Relaxed structures from a DFT study of these cases:
- a 2-atom Ag cluster on Ti(0001)
- a single Ag adatom on Ti(0001)
- a 3-atom Ag cluster on Ti(0001)
- a 4-atom Ag cluster on Ti(0001)
- a 5-atom Ag cluster on Ti(0001)
- a 6-atom Ag cluster on Ti(0001)

They can include metastable forms and reference structures, such as a clean host or a free molecule. Learned potentials proposed many of the starting structures, and made any amorphous part.

A slab (Ag5Ti64, net moment 7 μB), relaxed in r2SCAN+rVV10 with the first 32 atoms held:
69
Lattice="11.712 0 0 5.856 10.1429 0 0 0 25.4" pbc="T T F"
Ti 0 0 2
Ti 2.928 0 2
Ti 5.856 0 2
Ti 8.784 0 2
Ti 1.464 2.535 2
Ti 4.392 2.535 2
Ti 7.32 2.535 2
Ti 10.248 2.535 2
Ti 2.928 5.072 2
Ti 5.856 5.072 2
Ti 8.784 5.072 2
Ti 11.712 5.072 2
Ti 4.392 7.607 2
Ti 7.32 7.607 2
Ti 10.248 7.607 2
Ti 13.176 7.607 2
Ti 2.928 1.691 4.313
Ti 5.856 1.691 4.313
Ti 8.784 1.691 4.313
Ti 11.712 1.691 4.313
Ti 4.392 4.226 4.313
Ti 7.32 4.226 4.313
Ti 10.248 4.226 4.313
Ti 13.176 4.226 4.313
Ti 5.856 6.762 4.313
Ti 8.784 6.762 4.313
Ti 11.712 6.762 4.313
Ti 14.64 6.762 4.313
Ti 7.32 9.297 4.313
Ti 10.248 9.297 4.313
Ti 13.176 9.297 4.313
Ti 16.104 9.297 4.313
Ti 1.462 2.527 6.734
Ti 2.938 5.067 6.745
Ti 11.715 5.061 6.732
Ti 4.398 7.614 6.735
Ti 13.187 7.61 6.732
Ti 5.89 10.124 6.707
Ti 2.925 0.005 6.778
Ti 8.805 0.015 6.765
Ti 4.396 2.544 6.823
Ti 7.347 2.52 6.837
Ti 10.245 2.511 6.766
Ti 5.851 5.064 6.822
Ti 8.775 5.091 6.77
Ti 7.314 7.609 6.778
Ti 10.248 7.607 6.767
Ti 11.691 10.141 6.77
Ti 11.727 1.621 8.921
Ti 10.235 4.195 8.945
Ti 13.192 4.188 8.919
Ti 14.681 6.768 8.92
Ti 13.197 9.326 8.946
Ti 16.173 9.32 8.92
Ti 2.89 1.69 9.006
Ti 5.854 1.667 9.017
Ti 7.34 4.24 9.016
Ti 4.348 4.252 9.039
Ti 5.838 6.795 9.006
Ti 8.765 6.786 8.984
Ti 11.732 6.751 8.96
Ti 7.31 9.304 8.968
Ti 10.218 9.303 8.985
Ti 8.83 1.664 9.072
Ag 11.752 3.366 11.09
Ag 14.673 8.426 11.09
Ag 10.309 5.888 11.153
Ag 13.281 5.857 11.154
Ag 11.768 8.413 11.153

A slab (Ag5Ti64, net moment 9.3 μB), relaxed in RPBE with the first 32 atoms held:
69
Lattice="11.8676 0 0 5.9338 10.2777 0 0 0 25.7376" pbc="T T F"
Ti 0 0 2.027
Ti 2.967 0 2.027
Ti 5.934 0 2.027
Ti 8.9 0 2.027
Ti 1.483 2.569 2.027
Ti 4.451 2.569 2.027
Ti 7.418 2.569 2.027
Ti 10.384 2.569 2.027
Ti 2.967 5.139 2.027
Ti 5.934 5.139 2.027
Ti 8.9 5.139 2.027
Ti 11.867 5.139 2.027
Ti 4.451 7.708 2.027
Ti 7.418 7.708 2.027
Ti 10.384 7.708 2.027
Ti 13.351 7.708 2.027
Ti 2.967 1.713 4.37
Ti 5.934 1.713 4.37
Ti 8.9 1.713 4.37
Ti 11.867 1.713 4.37
Ti 4.451 4.282 4.37
Ti 7.418 4.282 4.37
Ti 10.384 4.282 4.37
Ti 13.351 4.282 4.37
Ti 5.934 6.852 4.37
Ti 8.9 6.852 4.37
Ti 11.867 6.852 4.37
Ti 14.835 6.852 4.37
Ti 7.418 9.421 4.37
Ti 10.384 9.421 4.37
Ti 13.351 9.421 4.37
Ti 16.318 9.421 4.37
Ti 5.98 10.25 6.734
Ti 2.936 0.003 6.818
Ti 5.912 0.007 6.806
Ti 8.914 0.029 6.815
Ti 10.364 2.544 6.814
Ti 13.358 2.585 6.785
Ti 2.976 5.134 6.79
Ti 11.873 5.139 6.811
Ti 8.884 5.154 6.806
Ti 7.4 7.733 6.818
Ti 10.388 7.705 6.816
Ti 13.353 7.703 6.811
Ti 16.307 7.695 6.785
Ti 4.465 2.572 6.876
Ti 7.446 2.551 6.89
Ti 5.938 5.123 6.876
Ti 11.889 1.643 8.952
Ti 10.353 4.255 9.014
Ti 13.365 4.256 9.017
Ti 8.864 6.867 9.011
Ti 14.864 6.853 9.017
Ti 7.401 9.43 9.046
Ti 10.352 9.446 9.009
Ti 16.389 9.437 8.954
Ti 13.358 9.461 9.013
Ti 2.935 1.711 9.053
Ti 5.942 1.685 9.072
Ti 8.947 1.686 9.133
Ti 4.412 4.304 9.075
Ti 7.446 4.288 9.071
Ti 5.919 6.879 9.051
Ti 11.857 6.857 9.073
Ag 11.854 3.31 11.219
Ag 14.925 8.635 11.22
Ag 13.446 5.94 11.312
Ag 10.3 5.96 11.286
Ag 11.854 8.655 11.285

A slab (Ag5Ti64, net moment 6.7 μB), relaxed in r2SCAN+rVV10 with the first 32 atoms held:
69
Lattice="11.712 0 0 5.856 10.1429 0 0 0 25.4" pbc="T T F"
Ti 0 0 2
Ti 2.928 0 2
Ti 5.856 0 2
Ti 8.784 0 2
Ti 1.464 2.535 2
Ti 4.392 2.535 2
Ti 7.32 2.535 2
Ti 10.248 2.535 2
Ti 2.928 5.072 2
Ti 5.856 5.072 2
Ti 8.784 5.072 2
Ti 11.712 5.072 2
Ti 4.392 7.607 2
Ti 7.32 7.607 2
Ti 10.248 7.607 2
Ti 13.176 7.607 2
Ti 2.928 1.691 4.313
Ti 5.856 1.691 4.313
Ti 8.784 1.691 4.313
Ti 11.712 1.691 4.313
Ti 4.392 4.226 4.313
Ti 7.32 4.226 4.313
Ti 10.248 4.226 4.313
Ti 13.176 4.226 4.313
Ti 5.856 6.762 4.313
Ti 8.784 6.762 4.313
Ti 11.712 6.762 4.313
Ti 14.64 6.762 4.313
Ti 7.32 9.297 4.313
Ti 10.248 9.297 4.313
Ti 13.176 9.297 4.313
Ti 16.104 9.297 4.313
Ti 2.983 5.04 6.671
Ti 11.705 5.104 6.717
Ti 13.145 7.596 6.716
Ti 5.847 0.002 6.784
Ti 11.661 0.028 6.849
Ti 1.45 2.487 6.762
Ti 4.379 2.544 6.763
Ti 7.321 2.534 6.783
Ti 10.285 2.549 6.792
Ti 5.844 5.077 6.762
Ti 8.777 5.078 6.785
Ti 4.426 7.643 6.763
Ti 7.338 7.601 6.776
Ti 10.235 7.615 6.765
Ti 8.798 10.132 6.777
Ti 14.649 10.104 6.792
Ti 13.194 4.264 8.849
Ti 14.615 6.727 8.85
Ti 2.943 1.683 8.977
Ti 5.836 1.694 8.978
Ti 8.808 1.676 8.95
Ti 4.41 4.216 8.978
Ti 7.308 4.24 8.978
Ti 10.272 4.259 8.977
Ti 5.87 6.752 8.975
Ti 8.799 6.767 8.999
Ti 11.678 6.782 8.971
Ti 7.307 9.304 8.971
Ti 10.25 9.282 8.997
Ti 13.16 9.262 8.975
Ti 11.74 1.752 9.101
Ti 16.063 9.241 9.104
Ag 2.698 3.493 11.123
Ag 11.937 4.946 11.139
Ag 4.183 6.065 11.122
Ag 13.401 7.482 11.138
Ag 13.94 5.48 13.019

A slab (Ag5Ti64, net moment 8.3 μB), relaxed in RPBE with the first 32 atoms held:
69
Lattice="11.8676 0 0 5.9338 10.2777 0 0 0 25.7376" pbc="T T F"
Ti 0 0 2.027
Ti 2.967 0 2.027
Ti 5.934 0 2.027
Ti 8.9 0 2.027
Ti 1.483 2.569 2.027
Ti 4.451 2.569 2.027
Ti 7.418 2.569 2.027
Ti 10.384 2.569 2.027
Ti 2.967 5.139 2.027
Ti 5.934 5.139 2.027
Ti 8.9 5.139 2.027
Ti 11.867 5.139 2.027
Ti 4.451 7.708 2.027
Ti 7.418 7.708 2.027
Ti 10.384 7.708 2.027
Ti 13.351 7.708 2.027
Ti 2.967 1.713 4.37
Ti 5.934 1.713 4.37
Ti 8.9 1.713 4.37
Ti 11.867 1.713 4.37
Ti 4.451 4.282 4.37
Ti 7.418 4.282 4.37
Ti 10.384 4.282 4.37
Ti 13.351 4.282 4.37
Ti 5.934 6.852 4.37
Ti 8.9 6.852 4.37
Ti 11.867 6.852 4.37
Ti 14.835 6.852 4.37
Ti 7.418 9.421 4.37
Ti 10.384 9.421 4.37
Ti 13.351 9.421 4.37
Ti 16.318 9.421 4.37
Ti 5.908 0.009 6.825
Ti 1.464 2.525 6.821
Ti 4.446 2.591 6.813
Ti 7.428 2.557 6.841
Ti 10.425 2.572 6.83
Ti 3.014 5.107 6.765
Ti 5.909 5.129 6.811
Ti 8.88 5.156 6.826
Ti 11.855 5.179 6.78
Ti 4.478 7.746 6.822
Ti 7.444 7.696 6.816
Ti 10.371 7.711 6.831
Ti 13.304 7.699 6.779
Ti 14.856 10.238 6.832
Ti 8.919 10.261 6.817
Ti 11.828 0.017 6.893
Ti 2.973 1.698 9.02
Ti 5.907 1.719 9.031
Ti 8.927 1.694 9.006
Ti 7.395 4.292 9.027
Ti 10.379 4.3 9.016
Ti 13.341 4.302 8.966
Ti 5.948 6.846 9.016
Ti 14.807 6.843 8.962
Ti 11.858 6.852 9.042
Ti 7.431 9.409 9.016
Ti 13.329 9.412 9.013
Ti 11.877 1.75 9.124
Ti 4.452 4.277 9.067
Ti 8.906 6.84 9.062
Ti 10.391 9.415 9.058
Ti 16.285 9.382 9.13
Ag 2.748 3.449 11.265
Ag 11.965 4.996 11.282
Ag 4.317 6.179 11.262
Ag 13.525 7.691 11.279
Ag 14.096 5.566 13.174

A slab (Ag6Ti64, net moment 12.1 μB), relaxed in PBEsol with the first 32 atoms held:
70
Lattice="11.6044 0 0 5.8022 10.0497 0 0 0 25.1666" pbc="T T F"
Ti 0 0 1.982
Ti 2.901 0 1.982
Ti 5.802 0 1.982
Ti 8.703 0 1.982
Ti 1.45 2.512 1.982
Ti 4.352 2.512 1.982
Ti 7.253 2.512 1.982
Ti 10.154 2.512 1.982
Ti 2.901 5.025 1.982
Ti 5.802 5.025 1.982
Ti 8.703 5.025 1.982
Ti 11.604 5.025 1.982
Ti 4.352 7.537 1.982
Ti 7.253 7.537 1.982
Ti 10.154 7.537 1.982
Ti 13.055 7.537 1.982
Ti 2.901 1.675 4.273
Ti 5.802 1.675 4.273
Ti 8.703 1.675 4.273
Ti 11.604 1.675 4.273
Ti 4.352 4.187 4.273
Ti 7.253 4.187 4.273
Ti 10.154 4.187 4.273
Ti 13.055 4.187 4.273
Ti 5.802 6.7 4.273
Ti 8.703 6.7 4.273
Ti 11.604 6.7 4.273
Ti 14.506 6.7 4.273
Ti 7.253 9.212 4.273
Ti 10.154 9.212 4.273
Ti 13.055 9.212 4.273
Ti 15.956 9.212 4.273
Ti 0.004 0.001 6.533
Ti 2.887 0.027 6.639
Ti 5.806 0.022 6.598
Ti 8.725 0.029 6.64
Ti 1.469 2.487 6.639
Ti 10.145 2.486 6.638
Ti 2.922 5.017 6.598
Ti 8.691 5.019 6.598
Ti 11.61 5.014 6.629
Ti 4.386 7.542 6.64
Ti 7.226 7.543 6.638
Ti 10.147 7.546 6.629
Ti 13.069 7.546 6.629
Ti 4.343 2.507 6.758
Ti 7.274 2.508 6.758
Ti 5.808 5.043 6.757
Ti 11.608 1.609 8.76
Ti 10.113 4.154 8.777
Ti 13.103 4.154 8.78
Ti 8.653 6.682 8.778
Ti 11.606 6.7 8.816
Ti 14.559 6.679 8.779
Ti 7.197 9.248 8.761
Ti 16.018 9.248 8.761
Ti 10.15 9.27 8.779
Ti 13.066 9.269 8.779
Ti 2.851 1.645 8.937
Ti 5.808 1.625 8.886
Ti 8.763 1.645 8.938
Ti 4.311 4.216 8.887
Ti 7.303 4.217 8.887
Ti 5.805 6.764 8.937
Ag 11.604 3.35 10.891
Ag 8.707 8.377 10.892
Ag 14.508 8.375 10.892
Ag 10.115 5.841 10.98
Ag 13.091 5.842 10.982
Ag 11.607 8.416 10.982

A slab (Ag6Ti64, net moment 11.7 μB), relaxed in PBEsol with the first 32 atoms held:
70
Lattice="11.6044 0 0 5.8022 10.0497 0 0 0 25.1666" pbc="T T F"
Ti 0 0 1.982
Ti 2.901 0 1.982
Ti 5.802 0 1.982
Ti 8.703 0 1.982
Ti 1.45 2.512 1.982
Ti 4.352 2.512 1.982
Ti 7.253 2.512 1.982
Ti 10.154 2.512 1.982
Ti 2.901 5.025 1.982
Ti 5.802 5.025 1.982
Ti 8.703 5.025 1.982
Ti 11.604 5.025 1.982
Ti 4.352 7.537 1.982
Ti 7.253 7.537 1.982
Ti 10.154 7.537 1.982
Ti 13.055 7.537 1.982
Ti 2.901 1.675 4.273
Ti 5.802 1.675 4.273
Ti 8.703 1.675 4.273
Ti 11.604 1.675 4.273
Ti 4.352 4.187 4.273
Ti 7.253 4.187 4.273
Ti 10.154 4.187 4.273
Ti 13.055 4.187 4.273
Ti 5.802 6.7 4.273
Ti 8.703 6.7 4.273
Ti 11.604 6.7 4.273
Ti 14.506 6.7 4.273
Ti 7.253 9.212 4.273
Ti 10.154 9.212 4.273
Ti 13.055 9.212 4.273
Ti 15.956 9.212 4.273
Ti 11.603 0.026 6.61
Ti 4.315 2.482 6.63
Ti 7.281 2.539 6.625
Ti 5.805 5.012 6.627
Ti 8.722 5.03 6.61
Ti 4.362 7.507 6.626
Ti 7.249 7.528 6.604
Ti 10.113 7.539 6.606
Ti 13.112 7.622 6.619
Ti 11.637 9.955 6.589
Ti 2.947 0.036 6.651
Ti 8.599 0.047 6.651
Ti 10.143 2.441 6.681
Ti 11.619 4.971 6.673
Ti 14.433 5.061 6.658
Ti 1.475 2.506 6.817
Ti 5.809 1.587 8.708
Ti 11.663 6.719 8.734
Ti 15.886 9.264 8.73
Ti 4.287 4.138 8.772
Ti 10.152 4.135 8.809
Ti 7.276 4.173 8.803
Ti 5.793 6.695 8.817
Ti 8.706 6.694 8.804
Ti 14.469 6.74 8.823
Ti 10.214 9.197 8.8
Ti 7.236 9.255 8.759
Ti 11.559 1.61 8.906
Ti 8.65 1.675 8.906
Ti 13.039 9.215 8.923
Ti 2.979 1.623 8.957
Ti 13.054 4.238 8.964
Ag 5.786 3.27 10.871
Ag 10.208 5.92 10.903
Ag 5.721 8.419 10.911
Ag 8.631 8.406 10.942
Ag 4.359 5.797 10.96
Ag 7.271 5.824 11.052

A slab (Ag6Ti64, net moment 12.7 μB), relaxed in PBEsol with the first 32 atoms held:
70
Lattice="11.6044 0 0 5.8022 10.0497 0 0 0 25.1666" pbc="T T F"
Ti 0 0 1.982
Ti 2.901 0 1.982
Ti 5.802 0 1.982
Ti 8.703 0 1.982
Ti 1.45 2.512 1.982
Ti 4.352 2.512 1.982
Ti 7.253 2.512 1.982
Ti 10.154 2.512 1.982
Ti 2.901 5.025 1.982
Ti 5.802 5.025 1.982
Ti 8.703 5.025 1.982
Ti 11.604 5.025 1.982
Ti 4.352 7.537 1.982
Ti 7.253 7.537 1.982
Ti 10.154 7.537 1.982
Ti 13.055 7.537 1.982
Ti 2.901 1.675 4.273
Ti 5.802 1.675 4.273
Ti 8.703 1.675 4.273
Ti 11.604 1.675 4.273
Ti 4.352 4.187 4.273
Ti 7.253 4.187 4.273
Ti 10.154 4.187 4.273
Ti 13.055 4.187 4.273
Ti 5.802 6.7 4.273
Ti 8.703 6.7 4.273
Ti 11.604 6.7 4.273
Ti 14.506 6.7 4.273
Ti 7.253 9.212 4.273
Ti 10.154 9.212 4.273
Ti 13.055 9.212 4.273
Ti 15.956 9.212 4.273
Ti 15.921 7.519 6.533
Ti 0.038 0.006 6.591
Ti 8.667 0.053 6.648
Ti 1.493 2.482 6.638
Ti 5.827 4.969 6.649
Ti 14.51 5.042 6.619
Ti 13.072 7.534 6.622
Ti 7.275 7.568 6.589
Ti 10.154 7.591 6.637
Ti 2.953 0.028 6.664
Ti 4.317 2.493 6.652
Ti 7.282 2.533 6.74
Ti 10.138 2.5 6.702
Ti 8.678 5.015 6.698
Ti 11.566 5.008 6.698
Ti 11.572 10.032 6.653
Ti 5.807 6.732 8.698
Ti 15.985 9.202 8.698
Ti 5.786 1.668 8.801
Ti 11.633 1.671 8.808
Ti 4.334 4.162 8.8
Ti 13.062 4.16 8.802
Ti 8.721 6.726 8.799
Ti 11.589 6.722 8.808
Ti 14.527 6.71 8.786
Ti 7.283 9.227 8.794
Ti 13.029 9.213 8.803
Ti 8.729 1.643 8.938
Ti 2.891 1.668 8.891
Ti 7.234 4.233 8.942
Ti 10.135 4.184 8.892
Ti 10.146 9.208 8.891
Ag 4.546 5.923 10.947
Ag 13.176 5.918 10.934
Ag 7.086 7.385 10.947
Ag 14.665 8.497 10.949
Ag 17.21 9.947 10.95
Ag 5.054 7.925 12.778

A slab (Ag6Ti64, net moment 12.6 μB), relaxed in PBEsol with the first 32 atoms held:
70
Lattice="11.6044 0 0 5.8022 10.0497 0 0 0 25.1666" pbc="T T F"
Ti 0 0 1.982
Ti 2.901 0 1.982
Ti 5.802 0 1.982
Ti 8.703 0 1.982
Ti 1.45 2.512 1.982
Ti 4.352 2.512 1.982
Ti 7.253 2.512 1.982
Ti 10.154 2.512 1.982
Ti 2.901 5.025 1.982
Ti 5.802 5.025 1.982
Ti 8.703 5.025 1.982
Ti 11.604 5.025 1.982
Ti 4.352 7.537 1.982
Ti 7.253 7.537 1.982
Ti 10.154 7.537 1.982
Ti 13.055 7.537 1.982
Ti 2.901 1.675 4.273
Ti 5.802 1.675 4.273
Ti 8.703 1.675 4.273
Ti 11.604 1.675 4.273
Ti 4.352 4.187 4.273
Ti 7.253 4.187 4.273
Ti 10.154 4.187 4.273
Ti 13.055 4.187 4.273
Ti 5.802 6.7 4.273
Ti 8.703 6.7 4.273
Ti 11.604 6.7 4.273
Ti 14.506 6.7 4.273
Ti 7.253 9.212 4.273
Ti 10.154 9.212 4.273
Ti 13.055 9.212 4.273
Ti 15.956 9.212 4.273
Ti 0.049 0.018 6.586
Ti 2.903 0.001 6.619
Ti 8.683 0.038 6.633
Ti 5.792 0.057 6.625
Ti 4.392 2.471 6.625
Ti 2.901 5.007 6.64
Ti 5.826 4.99 6.633
Ti 13.039 7.548 6.641
Ti 15.921 7.518 6.565
Ti 7.293 7.569 6.587
Ti 10.121 2.475 6.671
Ti 13.061 2.566 6.657
Ti 8.655 5.014 6.671
Ti 11.626 5.036 6.734
Ti 10.203 7.512 6.656
Ti 7.249 2.514 6.771
Ti 5.806 6.725 8.704
Ti 15.98 9.206 8.703
Ti 2.896 1.686 8.804
Ti 11.636 1.687 8.806
Ti 4.351 4.143 8.775
Ti 10.129 4.171 8.802
Ti 8.732 6.721 8.806
Ti 14.489 6.691 8.792
Ti 7.251 9.211 8.791
Ti 10.165 9.201 8.798
Ti 13.019 9.234 8.778
Ti 5.758 1.65 8.913
Ti 8.728 1.632 8.93
Ti 7.227 4.235 8.934
Ti 13.098 4.206 8.905
Ti 11.642 6.726 8.905
Ag 4.558 5.919 10.905
Ag 14.663 8.521 10.906
Ag 7.123 7.417 10.973
Ag 8.604 9.978 10.954
Ag 17.243 9.996 10.972
Ag 5.061 7.944 12.737

A slab (Ag6Ti64, net moment 8.2 μB), relaxed in r2SCAN+rVV10 with the first 32 atoms held:
70
Lattice="11.712 0 0 5.856 10.1429 0 0 0 25.4" pbc="T T F"
Ti 0 0 2
Ti 2.928 0 2
Ti 5.856 0 2
Ti 8.784 0 2
Ti 1.464 2.535 2
Ti 4.392 2.535 2
Ti 7.32 2.535 2
Ti 10.248 2.535 2
Ti 2.928 5.072 2
Ti 5.856 5.072 2
Ti 8.784 5.072 2
Ti 11.712 5.072 2
Ti 4.392 7.607 2
Ti 7.32 7.607 2
Ti 10.248 7.607 2
Ti 13.176 7.607 2
Ti 2.928 1.691 4.313
Ti 5.856 1.691 4.313
Ti 8.784 1.691 4.313
Ti 11.712 1.691 4.313
Ti 4.392 4.226 4.313
Ti 7.32 4.226 4.313
Ti 10.248 4.226 4.313
Ti 13.176 4.226 4.313
Ti 5.856 6.762 4.313
Ti 8.784 6.762 4.313
Ti 11.712 6.762 4.313
Ti 14.64 6.762 4.313
Ti 7.32 9.297 4.313
Ti 10.248 9.297 4.313
Ti 13.176 9.297 4.313
Ti 16.104 9.297 4.313
Ti 0 0 6.687
Ti 5.856 0.008 6.749
Ti 2.935 5.067 6.749
Ti 8.777 5.068 6.749
Ti 11.712 5.068 6.743
Ti 10.245 7.609 6.743
Ti 13.178 7.609 6.743
Ti 2.911 0.004 6.758
Ti 8.801 0.004 6.758
Ti 1.459 2.519 6.758
Ti 4.385 2.531 6.834
Ti 7.327 2.532 6.834
Ti 10.253 2.519 6.758
Ti 5.856 5.079 6.834
Ti 4.404 7.62 6.759
Ti 7.308 7.62 6.758
Ti 11.712 1.626 8.932
Ti 10.231 4.191 8.934
Ti 13.193 4.19 8.935
Ti 8.745 6.765 8.935
Ti 14.679 6.765 8.935
Ti 7.263 9.33 8.931
Ti 10.226 9.33 8.935
Ti 13.198 9.33 8.935
Ti 16.16 9.33 8.932
Ti 2.888 1.667 9.046
Ti 5.856 1.654 9.025
Ti 8.825 1.667 9.046
Ti 4.36 4.245 9.024
Ti 7.353 4.245 9.025
Ti 5.856 6.808 9.046
Ti 11.712 6.762 8.971
Ag 11.711 3.4 11.097
Ag 8.801 8.443 11.097
Ag 14.623 8.442 11.097
Ag 10.222 5.902 11.165
Ag 13.2 5.902 11.165
Ag 11.712 8.481 11.165

A slab (Ag6Ti64, net moment 11 μB), relaxed in RPBE with the first 32 atoms held:
70
Lattice="11.8676 0 0 5.9338 10.2777 0 0 0 25.7376" pbc="T T F"
Ti 0 0 2.027
Ti 2.967 0 2.027
Ti 5.934 0 2.027
Ti 8.9 0 2.027
Ti 1.483 2.569 2.027
Ti 4.451 2.569 2.027
Ti 7.418 2.569 2.027
Ti 10.384 2.569 2.027
Ti 2.967 5.139 2.027
Ti 5.934 5.139 2.027
Ti 8.9 5.139 2.027
Ti 11.867 5.139 2.027
Ti 4.451 7.708 2.027
Ti 7.418 7.708 2.027
Ti 10.384 7.708 2.027
Ti 13.351 7.708 2.027
Ti 2.967 1.713 4.37
Ti 5.934 1.713 4.37
Ti 8.9 1.713 4.37
Ti 11.867 1.713 4.37
Ti 4.451 4.282 4.37
Ti 7.418 4.282 4.37
Ti 10.384 4.282 4.37
Ti 13.351 4.282 4.37
Ti 5.934 6.852 4.37
Ti 8.9 6.852 4.37
Ti 11.867 6.852 4.37
Ti 14.835 6.852 4.37
Ti 7.418 9.421 4.37
Ti 10.384 9.421 4.37
Ti 13.351 9.421 4.37
Ti 16.318 9.421 4.37
Ti 0 0 6.697
Ti 2.96 0.017 6.808
Ti 5.934 0.008 6.785
Ti 8.908 0.017 6.808
Ti 1.495 2.555 6.808
Ti 10.373 2.555 6.808
Ti 2.974 5.135 6.785
Ti 8.895 5.136 6.785
Ti 11.868 5.137 6.817
Ti 4.468 7.706 6.808
Ti 7.399 7.706 6.808
Ti 10.382 7.709 6.817
Ti 13.353 7.71 6.817
Ti 4.446 2.567 6.895
Ti 7.422 2.567 6.895
Ti 5.934 5.144 6.895
Ti 11.868 1.643 8.961
Ti 10.356 4.251 9.01
Ti 13.38 4.251 9.011
Ti 8.859 6.844 9.011
Ti 14.876 6.843 9.011
Ti 7.356 9.456 8.962
Ti 10.371 9.462 9.01
Ti 13.365 9.462 9.01
Ti 16.379 9.456 8.961
Ti 2.929 1.691 9.113
Ti 5.934 1.669 9.076
Ti 8.939 1.691 9.113
Ti 4.412 4.304 9.076
Ti 7.456 4.305 9.076
Ti 5.934 6.896 9.112
Ti 11.867 6.852 9.076
Ag 11.867 3.331 11.218
Ag 8.819 8.614 11.219
Ag 14.917 8.612 11.218
Ag 10.281 5.936 11.306
Ag 13.452 5.937 11.306
Ag 11.868 8.683 11.306

A slab (Ag6Ti64, net moment 8 μB), relaxed in r2SCAN+rVV10 with the first 32 atoms held:
70
Lattice="11.712 0 0 5.856 10.1429 0 0 0 25.4" pbc="T T F"
Ti 0 0 2
Ti 2.928 0 2
Ti 5.856 0 2
Ti 8.784 0 2
Ti 1.464 2.535 2
Ti 4.392 2.535 2
Ti 7.32 2.535 2
Ti 10.248 2.535 2
Ti 2.928 5.072 2
Ti 5.856 5.072 2
Ti 8.784 5.072 2
Ti 11.712 5.072 2
Ti 4.392 7.607 2
Ti 7.32 7.607 2
Ti 10.248 7.607 2
Ti 13.176 7.607 2
Ti 2.928 1.691 4.313
Ti 5.856 1.691 4.313
Ti 8.784 1.691 4.313
Ti 11.712 1.691 4.313
Ti 4.392 4.226 4.313
Ti 7.32 4.226 4.313
Ti 10.248 4.226 4.313
Ti 13.176 4.226 4.313
Ti 5.856 6.762 4.313
Ti 8.784 6.762 4.313
Ti 11.712 6.762 4.313
Ti 14.64 6.762 4.313
Ti 7.32 9.297 4.313
Ti 10.248 9.297 4.313
Ti 13.176 9.297 4.313
Ti 16.104 9.297 4.313
Ti 16.073 7.586 6.63
Ti 7.334 7.633 6.715
Ti 5.889 10.14 6.715
Ti 2.949 0.001 6.77
Ti 8.737 0.019 6.772
Ti 4.377 2.526 6.776
Ti 10.235 2.485 6.801
Ti 13.172 2.534 6.776
Ti 5.851 5.018 6.772
Ti 2.929 5.066 6.755
Ti 8.735 5.08 6.801
Ti 11.705 5.063 6.786
Ti 10.251 7.6 6.776
Ti 13.174 7.607 6.755
Ti 11.699 10.133 6.778
Ti 7.364 2.56 6.858
Ti 5.845 6.809 8.838
Ti 16.142 9.261 8.836
Ti 14.679 6.781 8.916
Ti 11.731 1.649 8.985
Ti 2.909 1.671 8.99
Ti 5.853 1.687 8.971
Ti 4.368 4.213 8.995
Ti 10.22 4.207 8.967
Ti 13.186 4.218 8.99
Ti 8.763 6.794 8.983
Ti 11.714 6.77 8.991
Ti 7.348 9.312 8.975
Ti 10.227 9.284 8.994
Ti 13.156 9.28 8.997
Ti 8.823 1.626 9.108
Ti 7.285 4.291 9.111
Ag 4.606 6 11.138
Ag 13.401 6.041 11.146
Ag 7.066 7.454 11.142
Ag 14.825 8.587 11.137
Ag 17.315 9.988 11.143
Ag 5.051 7.981 13.031

A slab (Ag6Ti64, net moment 9.4 μB), relaxed in RPBE with the first 32 atoms held:
70
Lattice="11.8676 0 0 5.9338 10.2777 0 0 0 25.7376" pbc="T T F"
Ti 0 0 2.027
Ti 2.967 0 2.027
Ti 5.934 0 2.027
Ti 8.9 0 2.027
Ti 1.483 2.569 2.027
Ti 4.451 2.569 2.027
Ti 7.418 2.569 2.027
Ti 10.384 2.569 2.027
Ti 2.967 5.139 2.027
Ti 5.934 5.139 2.027
Ti 8.9 5.139 2.027
Ti 11.867 5.139 2.027
Ti 4.451 7.708 2.027
Ti 7.418 7.708 2.027
Ti 10.384 7.708 2.027
Ti 13.351 7.708 2.027
Ti 2.967 1.713 4.37
Ti 5.934 1.713 4.37
Ti 8.9 1.713 4.37
Ti 11.867 1.713 4.37
Ti 4.451 4.282 4.37
Ti 7.418 4.282 4.37
Ti 10.384 4.282 4.37
Ti 13.351 4.282 4.37
Ti 5.934 6.852 4.37
Ti 8.9 6.852 4.37
Ti 11.867 6.852 4.37
Ti 14.835 6.852 4.37
Ti 7.418 9.421 4.37
Ti 10.384 9.421 4.37
Ti 13.351 9.421 4.37
Ti 16.318 9.421 4.37
Ti 16.294 7.697 6.738
Ti 0.039 -0.001 6.775
Ti 3.012 0.025 6.828
Ti 8.879 0.035 6.825
Ti 1.52 2.55 6.798
Ti 10.378 2.543 6.842
Ti 4.423 2.571 6.826
Ti 5.953 5.104 6.826
Ti 8.869 5.146 6.841
Ti 11.852 5.134 6.84
Ti 14.849 5.174 6.806
Ti 7.433 7.746 6.773
Ti 13.387 7.704 6.807
Ti 10.388 7.751 6.797
Ti 11.857 10.256 6.828
Ti 7.462 2.599 6.887
Ti 5.927 1.712 9.003
Ti 11.905 1.714 9.011
Ti 4.441 4.284 9.034
Ti 10.367 4.275 9.036
Ti 13.366 4.261 9.009
Ti 5.944 6.891 8.955
Ti 8.922 6.886 9.006
Ti 11.859 6.879 9.014
Ti 7.44 9.435 9.023
Ti 13.349 9.413 9.036
Ti 16.355 9.412 8.955
Ti 2.957 1.714 9.069
Ti 8.933 1.689 9.124
Ti 7.41 4.328 9.131
Ti 14.861 6.867 9.051
Ti 10.381 9.414 9.069
Ag 4.685 6.045 11.297
Ag 13.411 6.022 11.258
Ag 7.313 7.563 11.274
Ag 14.997 8.736 11.299
Ag 17.629 10.251 11.276
Ag 5.219 8.146 13.212
